Relaxed structures from a DFT study of CH3CNC adsorbed on Ni-terminated δ-Ni2Si(100) (axes b < a < c)

They can include metastable forms and reference structures, such as a clean host or a free molecule. Learned potentials proposed many of the starting structures, and made any amorphous part.

A slab (C3H3NNi48Si24), relaxed in rev-vdW-DF2 with the first 32 atoms held:
79
Lattice="10.2355 0 0 -0.551 10.2207 0 0 0 25" pbc="T T F"
Ni 0.311 1.679 6
Ni 7.85 4.234 6
Ni 5.154 6.789 6
Ni 2.457 9.344 6
Ni 4.737 0.949 6.646
Ni 2.041 3.504 6.646
Ni 9.58 6.059 6.646
Ni 6.883 8.614 6.646
Si 9.008 0.055 6.872
Si 6.311 2.61 6.872
Si 3.615 5.165 6.872
Si 0.918 7.72 6.872
Si 2.542 1.332 7.232
Si -0.155 3.887 7.232
Si 7.384 6.443 7.232
Si 4.687 8.998 7.232
Ni 8.507 2.226 7.459
Ni 5.81 4.782 7.459
Ni 3.114 7.337 7.459
Ni 0.417 9.892 7.459
Ni 6.777 0.401 8.104
Ni 4.081 2.956 8.104
Ni 1.384 5.511 8.104
Ni 8.923 8.067 8.104
Ni 0.762 2.154 8.508
Ni 8.3 4.709 8.508
Ni 5.604 7.264 8.508
Ni 2.907 9.819 8.508
Ni 9.268 0.329 9.154
Ni 6.571 2.884 9.154
Ni 3.874 5.439 9.154
Ni 1.178 7.994 9.154
Si 4.999 1.219 9.345
Si 2.3 3.772 9.347
Si 9.835 6.318 9.257
Si 7.137 8.899 9.357
Si 8.73 2.455 9.786
Si 6.045 5.014 9.792
Si 3.347 7.577 9.775
Si 0.634 10.143 9.793
Ni 2.781 1.58 9.921
Ni 0.086 4.129 9.93
Ni 7.617 6.697 9.885
Ni 4.919 9.236 9.934
Ni 7.174 0.821 10.53
Ni 4.49 3.41 10.543
Ni 1.831 5.943 10.559
Ni 9.313 8.518 10.564
Ni 5.189 6.813 11.046
Ni 2.494 9.395 11.041
Ni 0.36 1.751 11.063
Ni 7.912 4.266 11.071
Ni 9.597 6.032 11.452
Ni 4.719 0.93 11.575
Ni 2.008 3.525 11.589
Ni 6.891 8.562 11.601
Si 0.908 7.72 11.956
Si 2.527 1.335 12.239
Ni 8.452 2.128 12.183
Ni 5.806 4.734 12.24
Si 3.586 5.105 12.226
Si 7.376 6.394 12.177
Ni 3.101 7.317 12.233
Ni 0.38 9.888 12.238
Si 6.24 2.518 12.295
Si 9.99 3.823 12.282
Si 4.681 8.978 12.255
Si 8.38 10.152 12.331
Ni 6.731 0.342 12.914
Ni 4.048 2.923 12.9
Ni 1.406 5.506 12.975
Ni 8.964 7.901 12.982
C 9.648 6.641 14.041
C 0.221 4.309 14.072
N -0.12 5.593 14.497
H 0.976 2.397 14.695
C 0.666 3.352 15.14
H 1.504 3.758 15.728
H -0.171 3.155 15.831

A slab (C3H3NNi48Si24), relaxed in rev-vdW-DF2 with the first 32 atoms held:
79
Lattice="10.2355 0 0 -0.551 10.2207 0 0 0 25" pbc="T T F"
Ni 0.311 1.679 6
Ni 7.85 4.234 6
Ni 5.154 6.789 6
Ni 2.457 9.344 6
Ni 4.737 0.949 6.646
Ni 2.041 3.504 6.646
Ni 9.58 6.059 6.646
Ni 6.883 8.614 6.646
Si 9.008 0.055 6.872
Si 6.311 2.61 6.872
Si 3.615 5.165 6.872
Si 0.918 7.72 6.872
Si 2.542 1.332 7.232
Si -0.155 3.887 7.232
Si 7.384 6.443 7.232
Si 4.687 8.998 7.232
Ni 8.507 2.226 7.459
Ni 5.81 4.782 7.459
Ni 3.114 7.337 7.459
Ni 0.417 9.892 7.459
Ni 6.777 0.401 8.104
Ni 4.081 2.956 8.104
Ni 1.384 5.511 8.104
Ni 8.923 8.067 8.104
Ni 0.762 2.154 8.508
Ni 8.3 4.709 8.508
Ni 5.604 7.264 8.508
Ni 2.907 9.819 8.508
Ni 9.268 0.329 9.154
Ni 6.571 2.884 9.154
Ni 3.874 5.439 9.154
Ni 1.178 7.994 9.154
Si 4.99 1.223 9.345
Si 2.304 3.771 9.329
Si 7.143 8.883 9.342
Si 9.841 6.337 9.361
Si 8.743 2.458 9.782
Si 6.039 5.025 9.775
Si 3.335 7.588 9.792
Si 0.641 10.122 9.78
Ni 0.085 4.134 9.908
Ni 7.617 6.679 9.937
Ni 4.921 9.249 9.925
Ni 2.776 1.581 9.961
Ni 7.193 0.85 10.537
Ni 1.817 5.946 10.538
Ni 9.316 8.488 10.526
Ni 4.491 3.426 10.561
Ni 7.889 4.251 11.03
Ni 5.181 6.837 11.047
Ni 0.355 1.696 11.055
Ni 2.498 9.412 11.063
Ni 4.704 0.959 11.579
Ni 1.994 3.457 11.583
Ni 9.578 6.017 11.6
Ni 6.853 8.593 11.571
Si 3.616 5.17 12.143
Ni 8.498 2.169 12.238
Si 6.295 2.54 12.17
Si 10.01 3.854 12.207
Ni 5.82 4.76 12.217
Ni 3.06 7.335 12.242
Si 4.662 8.992 12.244
Ni 0.352 9.793 12.184
Si 2.454 1.242 12.311
Si 7.371 6.43 12.258
Si 0.827 7.602 12.321
Si 8.376 10.179 12.291
Ni 6.737 0.362 12.897
Ni 4.149 2.934 12.95
Ni 1.38 5.381 12.949
Ni 8.864 8.014 12.916
C 2.478 3.987 13.506
C 2.886 1.755 14.111
N 2.74 3.085 14.433
H 3.022 10.059 14.797
C 3.27 0.812 15.208
H 4.086 1.217 15.826
H 2.398 0.645 15.862

A slab (C3H3NNi48Si24), relaxed in rev-vdW-DF2 with the first 32 atoms held:
79
Lattice="10.2355 0 0 -0.551 10.2207 0 0 0 25" pbc="T T F"
Ni 0.311 1.679 6
Ni 7.85 4.234 6
Ni 5.154 6.789 6
Ni 2.457 9.344 6
Ni 4.737 0.949 6.646
Ni 2.041 3.504 6.646
Ni 9.58 6.059 6.646
Ni 6.883 8.614 6.646
Si 9.008 0.055 6.872
Si 6.311 2.61 6.872
Si 3.615 5.165 6.872
Si 0.918 7.72 6.872
Si 2.542 1.332 7.232
Si -0.155 3.887 7.232
Si 7.384 6.443 7.232
Si 4.687 8.998 7.232
Ni 8.507 2.226 7.459
Ni 5.81 4.782 7.459
Ni 3.114 7.337 7.459
Ni 0.417 9.892 7.459
Ni 6.777 0.401 8.104
Ni 4.081 2.956 8.104
Ni 1.384 5.511 8.104
Ni 8.923 8.067 8.104
Ni 0.762 2.154 8.508
Ni 8.3 4.709 8.508
Ni 5.604 7.264 8.508
Ni 2.907 9.819 8.508
Ni 9.268 0.329 9.154
Ni 6.571 2.884 9.154
Ni 3.874 5.439 9.154
Ni 1.178 7.994 9.154
Si 4.989 1.231 9.32
Si 2.299 3.774 9.349
Si 9.843 6.323 9.315
Si 7.14 8.884 9.303
Si 8.725 2.464 9.793
Si 6.035 5.024 9.787
Si 3.344 7.575 9.789
Si 0.64 10.127 9.793
Ni 2.774 1.576 9.928
Ni 0.078 4.13 9.926
Ni 7.623 6.684 9.91
Ni 4.917 9.253 9.895
Ni 4.493 3.413 10.539
Ni 1.818 5.944 10.533
Ni 7.165 0.842 10.581
Ni 9.341 8.483 10.558
Ni 0.339 1.706 11.044
Ni 5.207 6.848 11.05
Ni 7.881 4.272 11.057
Ni 2.482 9.376 11.057
Ni 4.726 0.936 11.547
Ni 9.566 6.05 11.534
Ni 6.867 8.598 11.512
Ni 2.008 3.468 11.581
Si 8.391 10.204 12.108
Ni 8.48 2.198 12.235
Si 6.243 2.577 12.221
Ni 5.776 4.787 12.227
Si 7.396 6.441 12.239
Ni 3.11 7.297 12.231
Si 0.879 7.651 12.201
Si 4.666 8.996 12.205
Si 2.531 1.302 12.255
Si -0.185 3.878 12.253
Si 3.531 5.075 12.287
Ni 0.385 9.862 12.254
Ni 4.047 2.909 12.893
Ni 1.333 5.478 12.883
Ni 6.717 0.38 12.995
Ni 8.934 8.021 12.994
C 6.749 9.877 14.491
C 8.555 8.318 14.768
N 7.509 9.12 15.076
H -0.053 7.175 15.588
C 9.335 7.784 15.92
H 9.7 8.616 16.549
H 8.675 7.17 16.56

A slab (C3H3NNi48Si24), relaxed in rev-vdW-DF2 with the first 32 atoms held:
79
Lattice="10.2355 0 0 -0.551 10.2207 0 0 0 25" pbc="T T F"
Ni 0.311 1.679 6
Ni 7.85 4.234 6
Ni 5.154 6.789 6
Ni 2.457 9.344 6
Ni 4.737 0.949 6.646
Ni 2.041 3.504 6.646
Ni 9.58 6.059 6.646
Ni 6.883 8.614 6.646
Si 9.008 0.055 6.872
Si 6.311 2.61 6.872
Si 3.615 5.165 6.872
Si 0.918 7.72 6.872
Si 2.542 1.332 7.232
Si -0.155 3.887 7.232
Si 7.384 6.443 7.232
Si 4.687 8.998 7.232
Ni 8.507 2.226 7.459
Ni 5.81 4.782 7.459
Ni 3.114 7.337 7.459
Ni 0.417 9.892 7.459
Ni 6.777 0.401 8.104
Ni 4.081 2.956 8.104
Ni 1.384 5.511 8.104
Ni 8.923 8.067 8.104
Ni 0.762 2.154 8.508
Ni 8.3 4.709 8.508
Ni 5.604 7.264 8.508
Ni 2.907 9.819 8.508
Ni 9.268 0.329 9.154
Ni 6.571 2.884 9.154
Ni 3.874 5.439 9.154
Ni 1.178 7.994 9.154
Si 5.002 1.204 9.348
Si 2.284 3.761 9.311
Si 9.818 6.337 9.352
Si 7.143 8.888 9.373
Si 6.066 5.043 9.735
Si 3.362 7.604 9.748
Si 8.743 2.48 9.795
Si 0.652 10.145 9.791
Ni 2.79 1.581 9.936
Ni 0.08 4.148 9.934
Ni 7.617 6.697 9.966
Ni 4.931 9.244 9.963
Ni 7.223 0.83 10.536
Ni 4.594 3.371 10.539
Ni 1.758 6.045 10.534
Ni 9.328 8.531 10.536
Ni 0.394 1.763 11.034
Ni 5.168 6.784 11.041
Ni 7.775 4.272 11.095
Ni 2.499 9.311 11.065
Ni 4.695 0.939 11.589
Ni 2.06 3.508 11.559
Ni 9.557 6.003 11.598
Ni 6.839 8.571 11.614
Si 3.612 5.173 11.682
Si 6.289 2.544 12.146
Si 0.837 7.686 12.134
Ni 8.528 2.193 12.203
Ni 0.385 9.904 12.203
Si 2.548 1.346 12.297
Si -0.124 3.887 12.283
Si 7.343 6.398 12.315
Si 4.647 8.968 12.309
Si 8.372 10.186 12.318
Ni 3.076 7.294 12.499
Ni 5.735 4.761 12.563
Ni 6.726 0.381 12.883
Ni 8.899 8.012 12.881
Ni 4.104 2.989 12.984
Ni 1.454 5.563 12.961
C 4.41 4.58 13.944
C 2.819 6.399 14.254
N 3.696 5.417 14.532
H 1.612 7.981 15.106
C 2.3 7.192 15.43
H 3.144 7.659 15.966
H 1.773 6.537 16.145

A slab (C3H3NNi48Si24), relaxed in rev-vdW-DF2 with the first 32 atoms held:
79
Lattice="10.2355 0 0 -0.551 10.2207 0 0 0 25" pbc="T T F"
Ni 0.311 1.679 6
Ni 7.85 4.234 6
Ni 5.154 6.789 6
Ni 2.457 9.344 6
Ni 4.737 0.949 6.646
Ni 2.041 3.504 6.646
Ni 9.58 6.059 6.646
Ni 6.883 8.614 6.646
Si 9.008 0.055 6.872
Si 6.311 2.61 6.872
Si 3.615 5.165 6.872
Si 0.918 7.72 6.872
Si 2.542 1.332 7.232
Si -0.155 3.887 7.232
Si 7.384 6.443 7.232
Si 4.687 8.998 7.232
Ni 8.507 2.226 7.459
Ni 5.81 4.782 7.459
Ni 3.114 7.337 7.459
Ni 0.417 9.892 7.459
Ni 6.777 0.401 8.104
Ni 4.081 2.956 8.104
Ni 1.384 5.511 8.104
Ni 8.923 8.067 8.104
Ni 0.762 2.154 8.508
Ni 8.3 4.709 8.508
Ni 5.604 7.264 8.508
Ni 2.907 9.819 8.508
Ni 9.268 0.329 9.154
Ni 6.571 2.884 9.154
Ni 3.874 5.439 9.154
Ni 1.178 7.994 9.154
Si 9.845 6.319 9.342
Si 7.126 8.877 9.276
Si 4.978 1.231 9.365
Si 2.305 3.771 9.365
Si 0.666 10.153 9.735
Si 8.733 2.481 9.782
Si 6.039 5.028 9.789
Si 3.347 7.582 9.794
Ni 0.086 4.135 9.945
Ni 7.633 6.697 9.905
Ni 4.912 9.245 9.93
Ni 2.781 1.58 9.973
Ni 4.503 3.409 10.544
Ni 1.828 5.939 10.533
Ni 7.117 0.887 10.551
Ni 9.427 8.503 10.557
Ni 0.37 1.691 11.039
Ni 7.891 4.294 11.034
Ni 5.22 6.841 11.06
Ni 2.386 9.383 11.088
Ni 6.908 8.601 11.497
Ni 4.726 0.885 11.617
Ni 2.018 3.479 11.602
Ni 9.549 6.062 11.592
Si 9.003 0.079 11.73
Si 0.891 7.662 12.123
Ni 8.48 2.234 12.211
Ni 5.791 4.752 12.229
Si 7.379 6.437 12.233
Ni 3.123 7.305 12.215
Si 2.506 1.294 12.315
Si 6.229 2.524 12.261
Si -0.163 3.884 12.283
Si 3.551 5.083 12.304
Si 4.703 8.976 12.263
Ni 0.335 9.874 12.547
Ni 4.043 2.905 12.902
Ni 1.349 5.504 12.888
Ni 6.863 0.319 12.983
Ni 8.947 8.089 12.993
C 7.496 10.063 14.226
C -0.372 9.347 14.279
N 8.573 9.648 14.654
H 1.518 8.619 15.013
C 0.563 8.995 15.402
H 0.767 9.895 16.006
H 0.119 8.239 16.071
